Relaxed structures from a DFT study of one H atom on free-standing pristine hexagonal bilayer SiO2

They can include metastable forms, forms that only their symmetry keeps from distorting, and reference structures, such as a clean host or a free molecule. Many lattices were held, and may come from another functional. Learned potentials proposed many of the starting structures, and made any amorphous part.

A sheet (1 H, 56 O and 28 Si atoms, net moment 1 μB), relaxed in r2SCAN+rVV10:
85
Lattice="13.1536 4.5565 0 -10.5229 9.1131 0 0 0 18" pbc="T T F"
O -1.322 2.319 5.47
O 1.308 2.268 5.47
O 3.939 2.319 5.469
O -5.224 4.571 5.47
O 0.037 4.572 5.47
O 5.299 4.571 5.469
O 10.561 4.571 5.468
O -6.583 6.825 5.47
O -1.321 6.826 5.469
O 3.94 6.825 5.47
O 9.202 6.825 5.47
O -3.953 6.875 5.469
O 1.309 6.875 5.47
O 6.571 6.875 5.469
O -7.855 9.128 5.47
O -2.594 9.128 5.47
O 2.668 9.128 5.469
O -3.953 11.382 5.469
O -1.323 11.432 5.469
O 1.309 11.381 5.47
O 3.939 11.432 5.469
Si 2.638 1.534 6.005
Si 0.008 3.053 6.005
Si 5.269 3.053 6.005
Si -5.253 6.09 6.005
Si 0.008 6.091 6.005
Si 5.27 6.09 6.005
Si 10.531 6.09 6.005
Si -7.884 7.609 6.005
Si -2.623 7.609 6.005
Si 2.639 7.609 6.005
Si 7.9 7.609 6.005
Si -2.623 10.647 6.005
Si 2.639 10.647 6.004
Si 0.007 12.166 6.004
O 2.637 1.532 7.618
O 0.007 3.051 7.618
O 5.268 3.05 7.618
O -5.254 6.089 7.618
O 0.007 6.09 7.618
O 5.269 6.088 7.618
O 10.53 6.087 7.618
O -7.886 7.607 7.618
O -2.624 7.607 7.618
O 2.638 7.607 7.618
O 7.899 7.607 7.618
O -2.624 10.645 7.618
O 2.639 10.644 7.617
O 0.005 12.165 7.617
Si 2.636 1.53 9.231
Si 0.006 3.05 9.231
Si 5.266 3.049 9.23
Si -5.255 6.086 9.23
Si 0.006 6.087 9.231
Si 5.268 6.086 9.23
Si 10.529 6.086 9.23
Si -7.886 7.606 9.231
Si -2.625 7.605 9.231
Si 2.638 7.605 9.23
Si 7.898 7.605 9.23
Si -2.626 10.643 9.23
Si 2.638 10.642 9.23
Si 0.004 12.162 9.23
O -1.295 2.264 9.766
O 1.335 2.315 9.766
O 3.966 2.264 9.766
O 6.596 2.314 9.766
O -0.024 4.569 9.766
O 5.237 4.567 9.766
O 10.5 4.568 9.767
O -3.925 6.819 9.766
O 1.337 6.82 9.766
O 6.598 6.819 9.766
O -6.556 6.872 9.766
O -1.294 6.873 9.766
O 3.967 6.871 9.766
O 9.229 6.872 9.765
O -7.917 9.125 9.766
O -2.655 9.125 9.765
O 2.609 9.124 9.766
O 7.868 9.124 9.766
O -1.296 11.378 9.766
O 1.334 11.425 9.762
O 3.967 11.377 9.766
H 0.96 10.853 12.532

A sheet (1 H, 56 O and 28 Si atoms, net moment 1 μB), relaxed in r2SCAN+rVV10:
85
Lattice="13.1536 4.5565 0 -10.5229 9.1131 0 0 0 18" pbc="T T F"
O -1.341 2.322 6.138
O 1.289 2.284 6.138
O 3.92 2.322 6.138
O 6.551 2.284 6.138
O -5.254 4.581 6.138
O 0.007 4.581 6.138
O 5.269 4.581 6.138
O 10.529 4.581 6.138
O -6.602 6.841 6.137
O -1.341 6.84 6.137
O 3.92 6.84 6.137
O 9.182 6.841 6.138
O -3.971 6.878 6.138
O 1.29 6.878 6.138
O 6.551 6.879 6.138
O -7.885 9.138 6.138
O -2.624 9.138 6.138
O 2.637 9.138 6.138
O -1.341 11.434 6.138
O 1.29 11.398 6.138
O 3.921 11.434 6.138
Si 2.616 1.544 6.673
Si -0.015 3.062 6.674
Si 5.247 3.062 6.673
Si -5.276 6.1 6.673
Si -0.015 6.1 6.674
Si 5.247 6.1 6.673
Si 10.508 6.1 6.674
Si -7.907 7.619 6.673
Si -2.645 7.619 6.674
Si 2.616 7.619 6.673
Si 7.878 7.619 6.674
Si -2.645 10.657 6.674
Si 2.616 10.656 6.673
Si -0.014 12.175 6.674
O 2.616 1.543 8.286
O -0.016 3.062 8.287
O 5.246 3.062 8.286
O -5.277 6.099 8.286
O -0.015 6.1 8.286
O 5.247 6.099 8.286
O 10.508 6.1 8.287
O -7.907 7.618 8.286
O -2.645 7.618 8.286
O 2.616 7.618 8.286
O 7.877 7.618 8.286
O -2.646 10.656 8.287
O 2.616 10.656 8.286
O -0.015 12.175 8.286
Si 2.616 1.543 9.899
Si -0.016 3.062 9.899
Si 5.246 3.061 9.899
Si -5.277 6.099 9.899
Si -0.015 6.099 9.899
Si 5.246 6.099 9.899
Si 10.507 6.099 9.899
Si -7.907 7.617 9.899
Si -2.646 7.618 9.899
Si 2.616 7.617 9.899
Si 7.877 7.618 9.899
Si -2.647 10.656 9.899
Si 2.615 10.655 9.899
Si -0.016 12.174 9.899
O -1.309 2.264 10.435
O 1.324 2.344 10.433
O 3.954 2.261 10.434
O 6.585 2.343 10.434
O -0.063 4.581 10.434
O 5.199 4.58 10.434
O 10.459 4.58 10.434
O -3.937 6.816 10.433
O 1.325 6.817 10.434
O 6.586 6.817 10.434
O -6.568 6.899 10.434
O -1.306 6.9 10.434
O 3.955 6.899 10.434
O 9.216 6.899 10.435
O -7.952 9.137 10.433
O -2.694 9.137 10.434
O 2.568 9.136 10.434
O 7.829 9.136 10.434
O -1.308 11.375 10.434
O 3.955 11.373 10.434
O 1.322 11.452 10.433
H 2.658 13.639 11.863

A sheet (1 H, 56 O and 28 Si atoms, net moment 1 μB), relaxed in r2SCAN+rVV10:
85
Lattice="13.1536 4.5565 0 -10.5229 9.1131 0 0 0 18" pbc="T T F"
O 1.297 2.249 6.079
O -1.334 2.307 6.08
O 3.928 2.309 6.08
O -5.229 4.557 6.079
O 0.032 4.556 6.078
O 5.294 4.558 6.078
O 10.555 4.556 6.078
O -6.595 6.806 6.078
O -1.333 6.806 6.08
O 3.928 6.807 6.079
O 9.19 6.806 6.078
O -3.964 6.863 6.079
O 1.298 6.864 6.079
O 6.559 6.865 6.08
O -7.858 9.114 6.078
O -2.599 9.113 6.078
O 2.663 9.114 6.079
O -3.964 11.363 6.08
O -1.334 11.42 6.08
O 1.297 11.363 6.077
O 3.928 11.422 6.078
Si 2.63 1.519 6.614
Si -0.001 3.037 6.614
Si 5.261 3.04 6.615
Si -5.263 6.076 6.614
Si -0.001 6.075 6.615
Si 5.26 6.076 6.615
Si 10.521 6.075 6.614
Si -7.894 7.595 6.614
Si -2.632 7.594 6.615
Si 2.629 7.595 6.614
Si 7.891 7.595 6.614
Si -2.632 10.631 6.615
Si 2.629 10.633 6.614
Si -0.002 12.151 6.614
O 2.63 1.519 8.227
O 0 3.037 8.227
O 5.263 3.041 8.228
O -5.263 6.077 8.226
O 0.001 6.073 8.227
O 5.259 6.076 8.227
O 10.52 6.075 8.227
O -7.893 7.595 8.226
O -2.631 7.595 8.227
O 2.629 7.595 8.227
O 7.893 7.595 8.227
O -2.632 10.63 8.228
O 2.629 10.633 8.226
O 0 12.151 8.227
Si 2.631 1.519 9.84
Si -0.002 3.037 9.84
Si 5.262 3.04 9.841
Si -5.263 6.077 9.839
Si -0.001 6.073 9.84
Si 5.259 6.077 9.84
Si 10.52 6.075 9.84
Si -7.892 7.595 9.839
Si -2.631 7.593 9.84
Si 2.628 7.595 9.84
Si 7.89 7.596 9.84
Si -2.631 10.63 9.84
Si 2.629 10.633 9.839
Si -0.001 12.151 9.84
O -1.323 2.286 10.374
O 1.31 2.27 10.376
O 3.942 2.287 10.375
O -5.254 4.558 10.375
O 0.008 4.555 10.377
O 5.271 4.559 10.377
O 10.527 4.557 10.375
O -6.583 6.827 10.375
O -3.953 6.846 10.376
O -1.322 6.822 10.375
O 1.308 6.844 10.376
O 3.939 6.829 10.376
O 6.568 6.848 10.375
O 9.2 6.827 10.377
O -7.881 9.113 10.375
O -2.619 9.112 10.377
O 2.636 9.114 10.375
O -3.951 11.383 10.377
O -1.32 11.397 10.376
O 1.311 11.386 10.375
O 3.942 11.397 10.374
H -10.514 9.105 11.923

A sheet (1 H, 56 O and 28 Si atoms, net moment 1 μB), relaxed in r2SCAN+rVV10:
85
Lattice="13.1536 4.5565 0 -10.5229 9.1131 0 0 0 18" pbc="T T F"
O -1.329 2.3 5.53
O 1.301 2.257 5.53
O 3.932 2.3 5.528
O -5.238 4.557 5.528
O 0.023 4.557 5.53
O 5.285 4.557 5.528
O 10.547 4.557 5.528
O -6.59 6.814 5.529
O -1.329 6.814 5.528
O 3.932 6.814 5.528
O 9.194 6.814 5.528
O -3.959 6.856 5.528
O 1.302 6.856 5.528
O 6.563 6.856 5.528
O -7.869 9.113 5.528
O -2.608 9.114 5.528
O 2.654 9.114 5.528
O -3.96 11.371 5.528
O -1.329 11.413 5.528
O 1.301 11.37 5.528
O 3.933 11.413 5.528
Si 2.63 1.519 6.064
Si -0.001 3.038 6.066
Si 5.259 3.038 6.064
Si -5.262 6.076 6.063
Si -0.001 6.076 6.064
Si 5.26 6.076 6.063
Si 10.521 6.076 6.064
Si -7.893 7.594 6.064
Si -2.632 7.595 6.064
Si 2.63 7.595 6.064
Si 7.891 7.595 6.064
Si -2.633 10.633 6.063
Si 2.629 10.632 6.064
Si -0.001 12.151 6.064
O 2.631 1.518 7.676
O -0.002 3.038 7.678
O 5.259 3.038 7.676
O -5.262 6.075 7.676
O -0.001 6.077 7.677
O 5.26 6.076 7.676
O 10.52 6.075 7.677
O -7.893 7.594 7.676
O -2.632 7.595 7.676
O 2.63 7.595 7.676
O 7.891 7.595 7.676
O -2.633 10.632 7.676
O 2.629 10.633 7.676
O -0.001 12.151 7.677
Si 2.63 1.518 9.289
Si -0.001 3.038 9.291
Si 5.26 3.038 9.289
Si -5.262 6.075 9.289
Si -0.001 6.077 9.289
Si 5.26 6.076 9.289
Si 10.521 6.075 9.289
Si -7.893 7.594 9.289
Si -2.632 7.595 9.289
Si 2.63 7.595 9.289
Si 7.891 7.594 9.289
Si -2.632 10.632 9.289
Si 2.63 10.633 9.289
Si -0.001 12.151 9.289
O -1.3 2.247 9.824
O 3.963 2.247 9.825
O 1.332 2.308 9.824
O 6.594 2.311 9.824
O -0.036 4.558 9.824
O 5.222 4.557 9.824
O 10.485 4.557 9.825
O -3.928 6.802 9.824
O 1.333 6.804 9.825
O 6.594 6.803 9.824
O -6.559 6.866 9.824
O -1.298 6.868 9.825
O 3.963 6.867 9.824
O 9.224 6.866 9.825
O -7.928 9.113 9.825
O -2.67 9.113 9.824
O 2.593 9.114 9.824
O 7.854 9.113 9.824
O -1.298 11.359 9.824
O 1.333 11.424 9.824
O 3.964 11.36 9.824
H 0.009 3.028 12.472

A sheet (1 H, 56 O and 28 Si atoms, net moment 1 μB), relaxed in r2SCAN+rVV10:
85
Lattice="13.1536 4.5565 0 -10.5229 9.1131 0 0 0 18" pbc="T T F"
O -1.333 2.307 6.842
O 1.294 2.255 6.847
O 3.922 2.308 6.848
O -5.244 4.562 6.846
O 0.028 4.558 6.847
O 5.297 4.552 6.848
O -6.581 6.824 6.837
O -1.326 6.81 6.846
O 3.932 6.798 6.842
O 9.185 6.821 6.84
O -3.954 6.855 6.845
O 1.299 6.862 6.841
O 6.557 6.862 6.847
O -7.874 9.119 6.84
O -2.598 9.108 6.843
O -3.974 11.355 6.843
O 1.31 11.368 6.772
O 10.534 4.57 6.873
O 2.673 9.105 6.877
O -1.347 11.421 6.873
O 3.946 11.41 6.876
Si 2.639 10.628 7.346
Si 0 12.151 7.283
Si 2.623 1.524 7.388
Si -0.002 3.042 7.388
Si 5.252 3.036 7.388
Si -5.258 6.079 7.386
Si 0 6.074 7.388
Si 5.264 6.069 7.388
Si 10.514 6.11 7.39
Si -7.87 7.609 7.388
Si -2.626 7.587 7.387
Si 2.633 7.569 7.391
Si 7.88 7.602 7.387
Si -2.659 10.616 7.391
O 2.624 1.516 9
O -0.014 3.038 9
O 5.261 3.03 9.001
O -5.264 6.084 8.998
O 0.009 6.075 9
O 5.255 6.074 9
O 10.515 6.075 8.999
O -7.88 7.6 8.998
O -2.629 7.598 8.999
O 2.634 7.585 9.001
O 7.893 7.597 8.999
O -2.628 10.636 9
O 2.424 10.751 9
H 1.181 11.465 9
O 0.263 11.997 9
Si 2.622 1.524 10.613
Si -0.003 3.041 10.612
Si 5.252 3.037 10.613
Si -5.258 6.079 10.611
Si 0 6.073 10.613
Si 5.264 6.071 10.613
Si 10.514 6.109 10.609
Si -7.87 7.609 10.608
Si -2.627 7.587 10.611
Si 2.633 7.57 10.61
Si 7.88 7.603 10.611
Si -2.66 10.616 10.61
Si 2.638 10.628 10.654
Si 0 12.15 10.717
O 10.488 4.569 11.125
O 2.623 9.105 11.125
O -1.324 11.381 11.13
O 3.97 11.368 11.12
O -1.31 2.264 11.158
O 1.315 2.293 11.154
O 3.945 2.268 11.153
O 6.572 2.282 11.158
O -0.021 4.556 11.154
O 5.249 4.553 11.154
O -3.933 6.816 11.152
O -1.304 6.848 11.153
O 1.322 6.82 11.159
O 3.956 6.841 11.16
O 6.58 6.824 11.153
O -6.557 6.864 11.158
O 9.208 6.862 11.158
O -7.919 9.118 11.158
O -2.642 9.107 11.156
O 7.862 9.119 11.151
O 1.331 11.405 11.228

A sheet (1 H, 56 O and 28 Si atoms, net moment 1 μB), relaxed in r2SCAN+rVV10:
85
Lattice="13.1536 4.5565 0 -10.5229 9.1131 0 0 0 18" pbc="T T F"
O -6.576 6.839 6.85
O -1.314 2.275 6.853
O 1.317 2.282 6.853
O 3.948 2.274 6.85
O 6.578 2.281 6.852
O -0.006 4.556 6.851
O 5.257 4.556 6.851
O 10.518 4.557 6.853
O -3.946 6.833 6.852
O -1.315 6.837 6.851
O 1.316 6.831 6.852
O 3.947 6.838 6.852
O 6.578 6.832 6.852
O 9.208 6.839 6.851
O -7.899 9.113 6.852
O -2.634 9.113 6.852
O 2.625 9.112 6.851
O 7.887 9.114 6.852
O -1.314 11.389 6.851
O 1.317 11.396 6.853
O 3.947 11.387 6.852
Si 2.63 1.519 7.387
Si -0.001 3.038 7.388
Si 5.261 3.037 7.387
Si -5.263 6.077 7.387
Si -0.002 6.075 7.388
Si 5.26 6.075 7.387
Si 10.521 6.076 7.388
Si -7.894 7.594 7.387
Si -2.632 7.595 7.388
Si 2.629 7.594 7.388
Si 7.891 7.595 7.387
Si -2.63 10.632 7.388
Si 2.629 10.631 7.388
Si -0.001 12.151 7.388
H 0.007 0.006 9.028
O 2.633 1.521 9
O -0.001 3.042 9
O 5.26 3.037 9
O -5.263 6.076 9
O -0.002 6.075 9
O 5.261 6.075 9
O 10.518 6.078 9.001
O -7.89 7.592 9
O -2.632 7.595 9
O 2.63 7.594 9
O 7.892 7.595 9
O -2.63 10.632 9
O 2.63 10.627 9
O -0.004 12.149 9.001
Si 2.629 1.519 10.613
Si -0.001 3.039 10.613
Si 5.26 3.037 10.613
Si -5.263 6.076 10.613
Si -0.002 6.076 10.613
Si 5.261 6.075 10.613
Si 10.522 6.076 10.613
Si -7.894 7.595 10.613
Si -2.632 7.595 10.613
Si 2.63 7.594 10.613
Si 7.891 7.594 10.613
Si -2.632 10.632 10.613
Si 2.629 10.631 10.613
Si -0.001 12.151 10.613
O -1.304 2.256 11.149
O 1.328 2.303 11.148
O 3.958 2.255 11.149
O 6.589 2.301 11.148
O -0.028 4.557 11.149
O 5.234 4.556 11.148
O 10.495 4.557 11.148
O -3.934 6.812 11.148
O 1.327 6.812 11.148
O 6.589 6.811 11.148
O -6.565 6.859 11.149
O -1.304 6.859 11.149
O 3.958 6.857 11.148
O 9.22 6.858 11.149
O -7.921 9.114 11.148
O -2.659 9.114 11.149
O 2.604 9.113 11.15
O 7.864 9.113 11.148
O -1.304 11.369 11.15
O 1.327 11.413 11.148
O 3.958 11.369 11.148
